Relaxed structures from a DFT study of Mo((CH3)3CN)(N(CH3)2)2 adsorbed on Mo/N-terminated β-Mo2N(001)

They can include metastable forms and reference structures, such as a clean host or a free molecule. Learned potentials proposed many of the starting structures, and made any amorphous part.

A slab (C8H21Mo109N57), relaxed in rev-vdW-DF2 with the first 108 atoms held:
195
Lattice="12.7318 0 0 0 12.7318 0 0 0 30" pbc="T T F"
Mo 2.132 0 6
Mo 6.376 0 6
Mo 10.62 0 6
Mo 2.132 4.244 6
Mo 6.376 4.244 6
Mo 10.62 4.244 6
Mo 2.132 8.488 6
Mo 6.376 8.488 6
Mo 10.62 8.488 6
N 0.01 0 6.094
N 4.254 0 6.094
N 8.498 0 6.094
N 0.01 4.244 6.094
N 4.254 4.244 6.094
N 8.498 4.244 6.094
N 0.01 8.488 6.094
N 4.254 8.488 6.094
N 8.498 8.488 6.094
Mo 0.01 2.122 6.189
Mo 4.254 2.122 6.189
Mo 8.498 2.122 6.189
Mo 0.01 6.366 6.189
Mo 4.254 6.366 6.189
Mo 8.498 6.366 6.189
Mo 0.01 10.61 6.189
Mo 4.254 10.61 6.189
Mo 8.498 10.61 6.189
Mo 2.132 2.122 7.997
Mo 6.376 2.122 7.997
Mo 10.62 2.122 7.997
Mo 2.132 6.366 7.997
Mo 6.376 6.366 7.997
Mo 10.62 6.366 7.997
Mo 2.132 10.61 7.997
Mo 6.376 10.61 7.997
Mo 10.62 10.61 7.997
N 2.132 0 8.091
N 6.376 0 8.091
N 10.62 0 8.091
N 2.132 4.244 8.091
N 6.376 4.244 8.091
N 10.62 4.244 8.091
N 2.132 8.488 8.091
N 6.376 8.488 8.091
N 10.62 8.488 8.091
Mo 0.01 0 8.185
Mo 4.254 0 8.185
Mo 8.498 0 8.185
Mo 0.01 4.244 8.185
Mo 4.254 4.244 8.185
Mo 8.498 4.244 8.185
Mo 0.01 8.488 8.185
Mo 4.254 8.488 8.185
Mo 8.498 8.488 8.185
Mo 0.01 2.122 9.993
Mo 4.254 2.122 9.993
Mo 8.498 2.122 9.993
Mo 0.01 6.366 9.993
Mo 4.254 6.366 9.993
Mo 8.498 6.366 9.993
Mo 0.01 10.61 9.993
Mo 4.254 10.61 9.993
Mo 8.498 10.61 9.993
N 2.132 2.122 10.088
N 6.376 2.122 10.088
N 10.62 2.122 10.088
N 2.132 6.366 10.088
N 6.376 6.366 10.088
N 10.62 6.366 10.088
N 2.132 10.61 10.088
N 6.376 10.61 10.088
N 10.62 10.61 10.088
Mo 2.132 0 10.182
Mo 6.376 0 10.182
Mo 10.62 0 10.182
Mo 2.132 4.244 10.182
Mo 6.376 4.244 10.182
Mo 10.62 4.244 10.182
Mo 2.132 8.488 10.182
Mo 6.376 8.488 10.182
Mo 10.62 8.488 10.182
Mo 0.01 0 11.99
Mo 4.254 0 11.99
Mo 8.498 0 11.99
Mo 0.01 4.244 11.99
Mo 4.254 4.244 11.99
Mo 8.498 4.244 11.99
Mo 0.01 8.488 11.99
Mo 4.254 8.488 11.99
Mo 8.498 8.488 11.99
N 0.01 2.122 12.084
N 4.254 2.122 12.084
N 8.498 2.122 12.084
N 0.01 6.366 12.084
N 4.254 6.366 12.084
N 8.498 6.366 12.084
N 0.01 10.61 12.084
N 4.254 10.61 12.084
N 8.498 10.61 12.084
Mo 2.132 2.122 12.178
Mo 6.376 2.122 12.178
Mo 10.62 2.122 12.178
Mo 2.132 6.366 12.178
Mo 6.376 6.366 12.178
Mo 10.62 6.366 12.178
Mo 2.132 10.61 12.178
Mo 6.376 10.61 12.178
Mo 10.62 10.61 12.178
N 8.501 4.245 14.046
N 0.005 8.494 14.045
N 0.005 12.725 14.045
N 4.257 -0.001 14.055
N 8.501 0.003 14.05
Mo 10.594 0.008 14.112
N 0.01 4.244 14.056
Mo 2.131 4.244 14.144
N 4.256 4.244 14.056
Mo 6.374 4.244 14.143
Mo 10.623 4.244 14.143
N 4.257 8.49 14.055
Mo 6.405 8.492 14.135
N 8.501 8.486 14.051
Mo 10.594 8.48 14.113
Mo 6.405 12.729 14.135
Mo 2.13 8.494 14.156
Mo 0.081 10.61 14.234
Mo 8.447 10.61 14.23
Mo 2.13 12.726 14.156
Mo 4.267 2.124 14.256
Mo 8.497 2.126 14.258
Mo 12.723 2.117 14.259
Mo 4.267 6.365 14.256
Mo 8.497 6.363 14.259
Mo 12.723 6.371 14.259
Mo 4.234 10.61 14.256
Mo 0.048 0.003 16.046
Mo 2.14 2.136 15.966
Mo 6.37 2.129 15.961
Mo 10.634 2.127 15.956
Mo 8.491 4.244 16.036
Mo 2.14 6.352 15.966
Mo 6.371 6.359 15.962
Mo 10.634 6.361 15.957
Mo 0.046 8.485 16.046
Mo 2.16 10.61 15.956
Mo 6.404 10.611 15.987
Mo 4.219 0.017 16.052
Mo 4.255 4.244 16.055
Mo 12.719 4.245 16.052
Mo 4.219 8.471 16.052
Mo 10.647 10.611 16.072
N 6.318 0.019 16.25
N 10.646 0.067 16.214
N 10.644 8.421 16.216
Mo 8.439 8.59 16.177
Mo 8.439 12.633 16.175
N 2.136 0.005 16.333
N 2.122 4.244 16.295
N 6.373 4.244 16.313
N 10.607 4.244 16.32
N 2.135 8.483 16.333
N 6.317 8.47 16.25
Mo 8.879 10.614 18.116
N 10.73 10.612 18.113
H 0.451 9.396 18.241
H 0.463 11.808 18.235
N 8.351 8.569 18.377
N 8.357 12.661 18.375
H 10.224 0.912 18.567
H 10.211 7.573 18.574
H 6.39 9.36 18.655
H 6.39 11.884 18.66
H 6.524 0.903 18.895
H 6.512 7.61 18.901
C 9.233 0.904 19.042
H 8.798 1.917 18.956
H 8.778 6.581 18.972
C 9.221 7.592 19.05
C 7.049 8.568 19.059
C 7.055 12.674 19.057
H 11.995 0.054 19.168
H 11.973 8.435 19.179
C 12.567 9.358 19.165
C 11.685 10.612 19.238
C 12.579 11.857 19.159
H 0.546 9.328 20.006
H 0.558 11.885 20
H 9.352 0.674 20.12
H 9.344 7.827 20.126
H 7.179 8.719 20.147
H 7.186 12.528 20.147
H 10.262 9.728 20.646
C 10.904 10.619 20.565
H 10.279 11.521 20.648
H 11.593 10.612 21.424

A slab (C8H21Mo109N57), relaxed in rev-vdW-DF2 with the first 108 atoms held:
195
Lattice="12.7318 0 0 0 12.7318 0 0 0 30" pbc="T T F"
Mo 2.132 0 6
Mo 6.376 0 6
Mo 10.62 0 6
Mo 2.132 4.244 6
Mo 6.376 4.244 6
Mo 10.62 4.244 6
Mo 2.132 8.488 6
Mo 6.376 8.488 6
Mo 10.62 8.488 6
N 0.01 0 6.094
N 4.254 0 6.094
N 8.498 0 6.094
N 0.01 4.244 6.094
N 4.254 4.244 6.094
N 8.498 4.244 6.094
N 0.01 8.488 6.094
N 4.254 8.488 6.094
N 8.498 8.488 6.094
Mo 0.01 2.122 6.189
Mo 4.254 2.122 6.189
Mo 8.498 2.122 6.189
Mo 0.01 6.366 6.189
Mo 4.254 6.366 6.189
Mo 8.498 6.366 6.189
Mo 0.01 10.61 6.189
Mo 4.254 10.61 6.189
Mo 8.498 10.61 6.189
Mo 2.132 2.122 7.997
Mo 6.376 2.122 7.997
Mo 10.62 2.122 7.997
Mo 2.132 6.366 7.997
Mo 6.376 6.366 7.997
Mo 10.62 6.366 7.997
Mo 2.132 10.61 7.997
Mo 6.376 10.61 7.997
Mo 10.62 10.61 7.997
N 2.132 0 8.091
N 6.376 0 8.091
N 10.62 0 8.091
N 2.132 4.244 8.091
N 6.376 4.244 8.091
N 10.62 4.244 8.091
N 2.132 8.488 8.091
N 6.376 8.488 8.091
N 10.62 8.488 8.091
Mo 0.01 0 8.185
Mo 4.254 0 8.185
Mo 8.498 0 8.185
Mo 0.01 4.244 8.185
Mo 4.254 4.244 8.185
Mo 8.498 4.244 8.185
Mo 0.01 8.488 8.185
Mo 4.254 8.488 8.185
Mo 8.498 8.488 8.185
Mo 0.01 2.122 9.993
Mo 4.254 2.122 9.993
Mo 8.498 2.122 9.993
Mo 0.01 6.366 9.993
Mo 4.254 6.366 9.993
Mo 8.498 6.366 9.993
Mo 0.01 10.61 9.993
Mo 4.254 10.61 9.993
Mo 8.498 10.61 9.993
N 2.132 2.122 10.088
N 6.376 2.122 10.088
N 10.62 2.122 10.088
N 2.132 6.366 10.088
N 6.376 6.366 10.088
N 10.62 6.366 10.088
N 2.132 10.61 10.088
N 6.376 10.61 10.088
N 10.62 10.61 10.088
Mo 2.132 0 10.182
Mo 6.376 0 10.182
Mo 10.62 0 10.182
Mo 2.132 4.244 10.182
Mo 6.376 4.244 10.182
Mo 10.62 4.244 10.182
Mo 2.132 8.488 10.182
Mo 6.376 8.488 10.182
Mo 10.62 8.488 10.182
Mo 0.01 0 11.99
Mo 4.254 0 11.99
Mo 8.498 0 11.99
Mo 0.01 4.244 11.99
Mo 4.254 4.244 11.99
Mo 8.498 4.244 11.99
Mo 0.01 8.488 11.99
Mo 4.254 8.488 11.99
Mo 8.498 8.488 11.99
N 0.01 2.122 12.084
N 4.254 2.122 12.084
N 8.498 2.122 12.084
N 0.01 6.366 12.084
N 4.254 6.366 12.084
N 8.498 6.366 12.084
N 0.01 10.61 12.084
N 4.254 10.61 12.084
N 8.498 10.61 12.084
Mo 2.132 2.122 12.178
Mo 6.376 2.122 12.178
Mo 10.62 2.122 12.178
Mo 2.132 6.366 12.178
Mo 6.376 6.366 12.178
Mo 10.62 6.366 12.178
Mo 2.132 10.61 12.178
Mo 6.376 10.61 12.178
Mo 10.62 10.61 12.178
Mo 6.404 8.482 13.88
N 4.252 4.236 14.048
N 4.254 12.722 14.046
N 8.493 12.721 14.044
Mo 6.376 0.053 14.091
N 0.008 4.24 14.063
Mo 6.379 4.225 14.141
N 8.492 4.244 14.057
N 0.033 8.486 14.055
N 4.273 8.492 14.077
N 8.491 8.485 14.067
Mo 10.63 8.49 14.059
N 0.005 12.728 14.067
Mo 2.127 4.245 14.158
Mo 10.612 4.249 14.151
Mo 4.235 6.355 14.237
Mo 2.163 8.492 14.184
Mo 2.135 12.716 14.153
Mo 10.607 12.719 14.161
Mo -0.001 2.118 14.255
Mo 4.274 2.125 14.254
Mo 8.467 2.127 14.268
Mo 0.001 6.355 14.253
Mo 8.515 6.391 14.275
Mo 0.02 10.61 14.26
Mo 4.209 10.602 14.271
Mo 8.517 10.584 14.286
Mo 10.645 6.356 15.949
N 6.311 8.517 15.915
Mo 10.637 10.608 15.948
Mo 4.22 0.026 16.037
Mo 8.513 0.002 16.039
Mo 2.113 2.123 15.968
Mo 6.362 2.145 15.994
Mo 10.618 2.125 15.965
Mo 4.253 4.218 16.043
Mo 8.493 4.261 16.048
Mo 2.109 6.344 15.969
Mo 6.235 6.376 16.004
Mo 0.033 8.467 16.049
Mo 2.135 10.617 15.984
Mo 0.01 0.017 16.063
Mo 12.724 4.213 16.062
Mo 4.156 8.408 16.118
N 6.363 0.083 16.237
Mo 8.558 8.446 16.228
N 10.659 8.479 16.205
Mo 6.34 10.685 16.181
N 2.123 0.001 16.328
N 10.621 0 16.329
N 2.125 4.237 16.314
N 6.375 4.24 16.31
N 10.608 4.243 16.324
N 2.069 8.489 16.378
N 5.227 7.296 17.724
Mo 6.627 8.773 17.856
H 2.686 6.257 18.358
N 8.698 8.443 18.408
N 6.413 10.862 18.371
H 8.365 11.696 18.365
H 4.51 4.643 18.49
H 9.681 10.326 18.464
H 8.203 6.39 18.671
H 4.34 10.517 18.7
H 9.941 6.761 18.818
H 4.837 12.232 18.799
H 7.063 0.087 18.873
H 2.865 7.947 18.933
C 7.419 11.774 18.929
H 6.149 5.107 19.016
C 4.706 6.759 19.013
C 8.918 7.133 19.048
H 10.676 8.945 18.979
C 9.658 9.374 19.015
C 5.14 11.188 19.039
C 3.184 6.909 19.107
C 5.078 5.285 19.195
H 7.641 11.545 19.99
H 2.818 6.583 20.095
H 6.457 7.524 20.105
C 5.352 7.593 20.14
H 5.038 8.649 20.075
H 9.412 9.586 20.074
H 5.241 11.126 20.142
H 4.818 4.939 20.208
H 8.833 7.207 20.151
H 5.055 7.233 21.138

A slab (C8H21Mo109N57), relaxed in rev-vdW-DF2 with the first 108 atoms held:
195
Lattice="12.7318 0 0 0 12.7318 0 0 0 30" pbc="T T F"
Mo 2.132 0 6
Mo 6.376 0 6
Mo 10.62 0 6
Mo 2.132 4.244 6
Mo 6.376 4.244 6
Mo 10.62 4.244 6
Mo 2.132 8.488 6
Mo 6.376 8.488 6
Mo 10.62 8.488 6
N 0.01 0 6.094
N 4.254 0 6.094
N 8.498 0 6.094
N 0.01 4.244 6.094
N 4.254 4.244 6.094
N 8.498 4.244 6.094
N 0.01 8.488 6.094
N 4.254 8.488 6.094
N 8.498 8.488 6.094
Mo 0.01 2.122 6.189
Mo 4.254 2.122 6.189
Mo 8.498 2.122 6.189
Mo 0.01 6.366 6.189
Mo 4.254 6.366 6.189
Mo 8.498 6.366 6.189
Mo 0.01 10.61 6.189
Mo 4.254 10.61 6.189
Mo 8.498 10.61 6.189
Mo 2.132 2.122 7.997
Mo 6.376 2.122 7.997
Mo 10.62 2.122 7.997
Mo 2.132 6.366 7.997
Mo 6.376 6.366 7.997
Mo 10.62 6.366 7.997
Mo 2.132 10.61 7.997
Mo 6.376 10.61 7.997
Mo 10.62 10.61 7.997
N 2.132 0 8.091
N 6.376 0 8.091
N 10.62 0 8.091
N 2.132 4.244 8.091
N 6.376 4.244 8.091
N 10.62 4.244 8.091
N 2.132 8.488 8.091
N 6.376 8.488 8.091
N 10.62 8.488 8.091
Mo 0.01 0 8.185
Mo 4.254 0 8.185
Mo 8.498 0 8.185
Mo 0.01 4.244 8.185
Mo 4.254 4.244 8.185
Mo 8.498 4.244 8.185
Mo 0.01 8.488 8.185
Mo 4.254 8.488 8.185
Mo 8.498 8.488 8.185
Mo 0.01 2.122 9.993
Mo 4.254 2.122 9.993
Mo 8.498 2.122 9.993
Mo 0.01 6.366 9.993
Mo 4.254 6.366 9.993
Mo 8.498 6.366 9.993
Mo 0.01 10.61 9.993
Mo 4.254 10.61 9.993
Mo 8.498 10.61 9.993
N 2.132 2.122 10.088
N 6.376 2.122 10.088
N 10.62 2.122 10.088
N 2.132 6.366 10.088
N 6.376 6.366 10.088
N 10.62 6.366 10.088
N 2.132 10.61 10.088
N 6.376 10.61 10.088
N 10.62 10.61 10.088
Mo 2.132 0 10.182
Mo 6.376 0 10.182
Mo 10.62 0 10.182
Mo 2.132 4.244 10.182
Mo 6.376 4.244 10.182
Mo 10.62 4.244 10.182
Mo 2.132 8.488 10.182
Mo 6.376 8.488 10.182
Mo 10.62 8.488 10.182
Mo 0.01 0 11.99
Mo 4.254 0 11.99
Mo 8.498 0 11.99
Mo 0.01 4.244 11.99
Mo 4.254 4.244 11.99
Mo 8.498 4.244 11.99
Mo 0.01 8.488 11.99
Mo 4.254 8.488 11.99
Mo 8.498 8.488 11.99
N 0.01 2.122 12.084
N 4.254 2.122 12.084
N 8.498 2.122 12.084
N 0.01 6.366 12.084
N 4.254 6.366 12.084
N 8.498 6.366 12.084
N 0.01 10.61 12.084
N 4.254 10.61 12.084
N 8.498 10.61 12.084
Mo 2.132 2.122 12.178
Mo 6.376 2.122 12.178
Mo 10.62 2.122 12.178
Mo 2.132 6.366 12.178
Mo 6.376 6.366 12.178
Mo 10.62 6.366 12.178
Mo 2.132 10.61 12.178
Mo 6.376 10.61 12.178
Mo 10.62 10.61 12.178
Mo 2.154 0.005 13.903
N 4.252 4.248 14.049
N 0.009 8.485 14.037
N 0.021 0.002 14.089
Mo 6.387 0 14.054
N 8.519 0 14.056
N 8.495 4.24 14.063
Mo 10.622 4.239 14.149
N 0.011 4.253 14.052
Mo 2.131 4.329 14.102
N 4.243 8.492 14.062
N 8.492 8.482 14.058
Mo 10.623 8.48 14.127
N 4.25 12.723 14.059
Mo 10.647 0.014 14.194
Mo 6.369 4.241 14.163
Mo 2.124 8.467 14.157
Mo 6.367 8.495 14.157
Mo 12.725 10.602 14.248
Mo 4.258 2.095 14.273
Mo 8.516 2.125 14.258
Mo 12.705 2.1 14.263
Mo 0.029 6.377 14.271
Mo 4.216 6.373 14.275
Mo 8.494 6.361 14.255
Mo 4.287 10.638 14.274
Mo 8.481 10.6 14.252
N 2.085 0.016 15.922
Mo 6.39 2.122 15.95
Mo 10.563 10.588 15.942
Mo 2.103 2.132 15.984
Mo 10.623 2.125 15.986
Mo 0.013 4.23 16.041
Mo 4.228 4.23 16.038
Mo 2.124 6.364 16.011
Mo 6.368 6.358 15.965
Mo 10.598 6.357 15.967
Mo 2.026 10.645 16.028
Mo 6.392 10.607 15.952
Mo 8.536 12.725 16.05
Mo 8.505 4.269 16.06
Mo 0.008 8.51 16.062
Mo 4.261 8.515 16.055
Mo 8.461 8.46 16.056
Mo 12.648 12.624 16.143
Mo 4.299 0.022 16.214
N 6.421 12.717 16.18
N 6.365 4.242 16.318
N 10.626 4.236 16.318
N 2.12 4.262 16.304
N 2.141 8.474 16.304
N 6.362 8.484 16.334
N 10.598 8.474 16.259
N 10.57 12.724 16.401
N 1.027 11.548 17.782
Mo 2.385 0.347 17.939
H 11.775 9.534 18.064
H 6.281 1.506 18.198
H 0.727 8.788 18.223
N 4.518 0.292 18.349
H 4.717 2.402 18.457
C 5.277 1.492 18.713
C 12.687 9.446 18.683
H 0.19 2.093 18.842
H 4.532 10.951 18.772
H 6.144 11.727 18.8
C 0.538 10.833 19.001
H 11.34 11.846 18.974
C 5.072 11.863 19.059
H 2.499 10.015 19.493
N 2.063 1.438 19.584
H 12.381 8.93 19.606
C 0.873 2.281 19.681
H 1.151 3.355 19.66
C 12.173 11.67 19.674
H 5.532 1.52 19.788
C 1.71 10.613 19.975
H 12.573 12.641 19.989
H 5.008 11.99 20.158
H 2.137 11.573 20.3
H 0.331 2.099 20.632
H 11.777 11.151 20.561
H 3.732 0.949 20.79
C 2.897 1.657 20.755
H 3.301 2.689 20.792
H 1.366 10.072 20.87
H 2.298 1.514 21.676

A slab (C8H21Mo109N57), relaxed in rev-vdW-DF2 with the first 108 atoms held:
195
Lattice="12.7318 0 0 0 12.7318 0 0 0 30" pbc="T T F"
Mo 2.132 0 6
Mo 6.376 0 6
Mo 10.62 0 6
Mo 2.132 4.244 6
Mo 6.376 4.244 6
Mo 10.62 4.244 6
Mo 2.132 8.488 6
Mo 6.376 8.488 6
Mo 10.62 8.488 6
N 0.01 0 6.094
N 4.254 0 6.094
N 8.498 0 6.094
N 0.01 4.244 6.094
N 4.254 4.244 6.094
N 8.498 4.244 6.094
N 0.01 8.488 6.094
N 4.254 8.488 6.094
N 8.498 8.488 6.094
Mo 0.01 2.122 6.189
Mo 4.254 2.122 6.189
Mo 8.498 2.122 6.189
Mo 0.01 6.366 6.189
Mo 4.254 6.366 6.189
Mo 8.498 6.366 6.189
Mo 0.01 10.61 6.189
Mo 4.254 10.61 6.189
Mo 8.498 10.61 6.189
Mo 2.132 2.122 7.997
Mo 6.376 2.122 7.997
Mo 10.62 2.122 7.997
Mo 2.132 6.366 7.997
Mo 6.376 6.366 7.997
Mo 10.62 6.366 7.997
Mo 2.132 10.61 7.997
Mo 6.376 10.61 7.997
Mo 10.62 10.61 7.997
N 2.132 0 8.091
N 6.376 0 8.091
N 10.62 0 8.091
N 2.132 4.244 8.091
N 6.376 4.244 8.091
N 10.62 4.244 8.091
N 2.132 8.488 8.091
N 6.376 8.488 8.091
N 10.62 8.488 8.091
Mo 0.01 0 8.185
Mo 4.254 0 8.185
Mo 8.498 0 8.185
Mo 0.01 4.244 8.185
Mo 4.254 4.244 8.185
Mo 8.498 4.244 8.185
Mo 0.01 8.488 8.185
Mo 4.254 8.488 8.185
Mo 8.498 8.488 8.185
Mo 0.01 2.122 9.993
Mo 4.254 2.122 9.993
Mo 8.498 2.122 9.993
Mo 0.01 6.366 9.993
Mo 4.254 6.366 9.993
Mo 8.498 6.366 9.993
Mo 0.01 10.61 9.993
Mo 4.254 10.61 9.993
Mo 8.498 10.61 9.993
N 2.132 2.122 10.088
N 6.376 2.122 10.088
N 10.62 2.122 10.088
N 2.132 6.366 10.088
N 6.376 6.366 10.088
N 10.62 6.366 10.088
N 2.132 10.61 10.088
N 6.376 10.61 10.088
N 10.62 10.61 10.088
Mo 2.132 0 10.182
Mo 6.376 0 10.182
Mo 10.62 0 10.182
Mo 2.132 4.244 10.182
Mo 6.376 4.244 10.182
Mo 10.62 4.244 10.182
Mo 2.132 8.488 10.182
Mo 6.376 8.488 10.182
Mo 10.62 8.488 10.182
Mo 0.01 0 11.99
Mo 4.254 0 11.99
Mo 8.498 0 11.99
Mo 0.01 4.244 11.99
Mo 4.254 4.244 11.99
Mo 8.498 4.244 11.99
Mo 0.01 8.488 11.99
Mo 4.254 8.488 11.99
Mo 8.498 8.488 11.99
N 0.01 2.122 12.084
N 4.254 2.122 12.084
N 8.498 2.122 12.084
N 0.01 6.366 12.084
N 4.254 6.366 12.084
N 8.498 6.366 12.084
N 0.01 10.61 12.084
N 4.254 10.61 12.084
N 8.498 10.61 12.084
Mo 2.132 2.122 12.178
Mo 6.376 2.122 12.178
Mo 10.62 2.122 12.178
Mo 2.132 6.366 12.178
Mo 6.376 6.366 12.178
Mo 10.62 6.366 12.178
Mo 2.132 10.61 12.178
Mo 6.376 10.61 12.178
Mo 10.62 10.61 12.178
N 4.254 0.001 14.049
N 4.253 4.24 14.037
N 4.254 8.493 14.042
N 0.013 0.007 14.053
N 8.495 0.007 14.053
Mo 10.62 0.004 14.148
N 0.014 4.238 14.05
Mo 2.152 4.238 14.13
Mo 6.355 4.239 14.133
N 8.493 4.238 14.051
N 0.01 8.487 14.057
Mo 2.127 8.482 14.142
Mo 6.381 8.482 14.142
N 8.498 8.487 14.057
Mo 10.62 8.481 14.143
Mo 2.14 12.726 14.145
Mo 6.367 12.727 14.145
Mo 4.254 2.136 14.232
Mo 10.62 4.229 14.152
Mo 4.254 6.387 14.245
Mo 8.545 2.121 14.252
Mo 12.695 2.121 14.252
Mo 0.028 6.363 14.26
Mo 8.48 6.363 14.26
Mo 0.022 10.611 14.258
Mo 4.253 10.618 14.25
Mo 8.486 10.611 14.258
Mo 10.619 2.112 15.976
Mo 8.552 4.258 16.045
Mo 12.687 4.258 16.045
Mo 2.12 6.366 15.97
Mo 6.387 6.368 15.97
Mo 10.619 6.371 15.966
Mo 4.254 8.52 16.027
Mo 2.126 10.597 15.977
Mo 6.382 10.597 15.977
Mo 10.62 10.599 15.97
Mo 4.254 0.053 16.051
Mo 4.256 4.214 16.145
Mo 0.014 8.495 16.055
Mo 8.495 8.496 16.055
Mo 8.529 12.708 16.05
Mo 12.71 12.707 16.05
Mo 2.19 2.088 16.15
Mo 6.318 2.089 16.151
N 2.074 4.274 16.234
N 6.435 4.274 16.238
N 2.135 8.487 16.307
N 6.374 8.488 16.307
N 10.62 8.484 16.301
N 2.11 12.671 16.257
N 6.398 12.671 16.257
N 10.62 12.727 16.336
N 10.619 4.236 16.354
Mo 4.254 2.46 18.109
N 4.251 4.317 18.209
H 3.009 6.727 18.226
H 5.47 6.735 18.224
N 2.209 1.975 18.374
N 6.302 1.98 18.374
H 1.328 3.892 18.58
H 7.167 3.905 18.582
H 2.829 12.684 18.669
H 5.703 12.683 18.669
H 1.085 0.227 18.881
H 7.444 0.245 18.883
H 0.237 2.517 18.927
H 8.27 2.538 18.924
C 1.27 2.897 19.036
C 7.234 2.91 19.037
C 2.088 0.672 19.052
C 6.435 0.679 19.052
C 2.998 6.189 19.199
C 5.489 6.199 19.197
C 4.247 5.301 19.307
H 2.068 5.613 19.282
H 6.424 5.631 19.281
H 3.002 6.96 19.985
H 5.479 6.972 19.982
H 2.228 0.795 20.142
H 6.293 0.8 20.142
H 1.488 2.982 20.119
H 7.018 2.992 20.12
C 4.251 4.575 20.664
H 3.361 3.937 20.769
H 5.151 3.95 20.77
H 4.246 5.3 21.493
